Relaxed structures: Zn0.875Mg0.125S0.125Te0.875/Cd0.8125Mg0.1875S0.1875Se0.8125 on ZnTe(001)

Each layer is strained to the substrate's lattice, and an alloy is one quasirandom cell.

Bulk Zn0.875Mg0.125S0.125Te0.875, strained in its (001) plane (2 Mg, 2 S, 14 Te and 14 Zn atoms), relaxed in r2SCAN+rVV10:
32
Lattice="8.6083 0 0 0 8.6083 0 0 0 11.9759" pbc="T T T"
Zn 0.019 4.145 0.605
Zn 0.13 0.129 0.714
Zn 4.322 4.305 0.744
Zn 4.158 8.593 0.844
S 2.115 8.549 2.103
Te 6.482 0.028 2.185
Te 2.121 4.346 2.154
Te 6.512 4.275 2.183
Mg 2.126 1.95 3.537
Zn 2.104 6.612 3.529
Zn 6.464 2.153 3.73
Zn 6.505 6.455 3.673
Te 4.274 6.419 5.107
Te 4.313 2.209 5.19
Te 0.035 6.494 5.198
Te 8.583 2.144 5.258
Zn 0.015 4.33 6.731
Mg 4.307 0.002 6.786
Zn 8.586 -0.001 6.763
Zn 4.289 4.317 6.753
Te 2.131 4.278 8.29
Te 6.479 4.286 8.297
Te 2.056 0.039 8.353
Te 6.539 0.039 8.375
Zn 2.133 6.447 9.763
Zn 6.481 6.458 9.788
Zn 1.978 2.168 9.906
Zn 6.636 2.155 9.942
S 0.031 2.131 11.299
Te 4.282 2.125 11.271
Te 0.014 6.46 11.287
Te 4.295 6.474 11.255

Bulk Cd0.8125Mg0.1875S0.1875Se0.8125, strained in its (001) plane (13 Cd, 3 Mg, 3 S and 13 Se atoms), relaxed in r2SCAN+rVV10:
32
Lattice="8.6083 0 0 0 8.6083 0 0 0 11.8831" pbc="T T T"
Cd 0.061 0 0.807
Mg 4.219 0 0.814
Cd 0.068 4.304 0.78
Cd 4.239 4.304 0.76
S 2.203 0 2.211
Se 6.398 0 2.183
S 2.16 4.304 2.242
Se 6.451 4.304 2.23
Cd 2.182 2.148 3.623
Cd 2.182 6.461 3.623
Cd 6.425 2.132 3.742
Cd 6.425 6.476 3.742
Se 0.034 2.136 5.171
Se 0.034 6.472 5.171
Se 4.266 2.139 5.27
Se 4.266 6.471 5.27
Cd 0.071 0 6.731
Mg 4.242 0.001 6.709
Cd 0.002 4.304 6.683
Mg 4.302 4.305 6.65
S 2.22 0 8.114
Se 6.411 0 8.114
Se 2.213 4.304 8.135
Se 6.398 4.304 8.143
Cd 2.177 2.089 9.587
Cd 2.177 6.519 9.586
Cd 6.434 2.139 9.679
Cd 6.434 6.469 9.678
Se 0.033 2.141 11.135
Se 0.033 6.466 11.135
Se 4.271 2.086 11.206
Se 4.271 6.522 11.205

A superlattice of the two layers (20 Cd, 7 Mg, 8 S, 19 Se, 21 Te and 21 Zn atoms), relaxed in r2SCAN:
96
Lattice="8.6083 0 0 0 8.6083 0 0 0 35.8055" pbc="T T T"
Zn 0.024 4.325 0.669
Zn 4.279 4.329 0.704
Zn 0.147 8.562 0.824
Zn 4.156 8.573 0.826
S 2.152 8.5 2.149
Te 6.47 4.315 2.165
Te 2.138 4.374 2.186
Te 6.455 8.599 2.198
Mg 2.138 1.94 3.514
Zn 2.152 6.603 3.601
Zn 6.47 2.161 3.684
Zn 6.455 6.451 3.717
Te 4.325 2.202 5.171
Te 8.586 2.152 5.224
Te 4.277 6.417 5.198
Te 0.025 6.496 5.199
Zn 8.587 0.017 6.749
Zn 0.017 4.33 6.722
Mg 4.324 0.033 6.817
Zn 4.292 4.277 6.778
Te 2.124 4.27 8.293
Te 6.491 4.279 8.301
Te 2.054 0.043 8.353
Te 6.559 0.042 8.386
Zn 2.139 6.445 9.764
Zn 6.505 6.454 9.794
Zn 1.975 2.166 9.915
Zn 6.65 2.159 9.948
S 0.033 2.143 11.314
Te 4.29 2.127 11.259
Te 0.026 6.449 11.306
Te 4.308 6.465 11.251
Zn 0.019 4.144 12.632
Zn 0.128 0.136 12.685
Zn 4.327 4.293 12.722
Zn 4.17 8.594 12.801
S 2.124 8.559 14.049
Te 6.487 0.051 14.154
Te 2.145 4.325 14.154
Te 6.494 4.273 14.203
Mg 2.176 1.916 15.53
Zn 2.129 6.63 15.468
Zn 6.494 6.489 15.652
Zn 6.456 2.144 15.759
Te 0.062 6.505 17.114
Te 4.26 6.57 17.06
Te 0.011 2.141 17.217
Te 4.314 2.08 17.242
Cd 4.218 4.38 18.804
Cd 0.083 4.353 18.912
Cd 0.046 8.594 18.973
Mg 4.235 8.571 18.987
Se 6.427 4.339 20.329
S 2.182 4.327 20.369
S 2.211 8.596 20.362
Se 6.392 8.583 20.363
Cd 2.19 2.162 21.754
Cd 2.183 6.457 21.793
Cd 6.408 2.167 21.853
Cd 6.414 6.451 21.926
Se 0.025 2.142 23.288
Se 0.032 6.466 23.334
Se 4.264 2.142 23.414
Se 4.256 6.467 23.45
Mg 4.288 4.295 24.809
Cd 8.607 4.289 24.835
Cd 0.057 0.014 24.87
Mg 4.219 0.009 24.864
S 2.204 0.002 26.271
Se 6.394 0 26.257
Se 2.207 4.299 26.292
Se 6.387 4.298 26.287
Cd 2.173 6.514 27.748
Cd 2.176 2.091 27.752
Cd 6.417 2.135 27.826
Cd 6.421 6.466 27.82
Se 0.018 2.147 29.28
Se 0.018 6.453 29.287
Se 4.269 2.089 29.373
Se 4.271 6.509 29.372
Cd 0.054 0 30.821
Cd 0.043 4.295 30.829
Cd 4.253 4.298 30.837
Mg 4.222 8.605 30.848
S 2.196 0.001 32.225
Se 6.401 0.016 32.216
S 2.144 4.291 32.286
Se 6.457 4.283 32.333
Cd 2.156 6.465 33.639
Cd 2.158 2.131 33.665
Cd 6.45 6.506 33.782
Cd 6.446 2.095 33.851
Se 0.045 6.493 35.241
Se 0.062 2.097 35.303
Se 4.236 2.112 35.322
Se 4.257 6.489 35.262
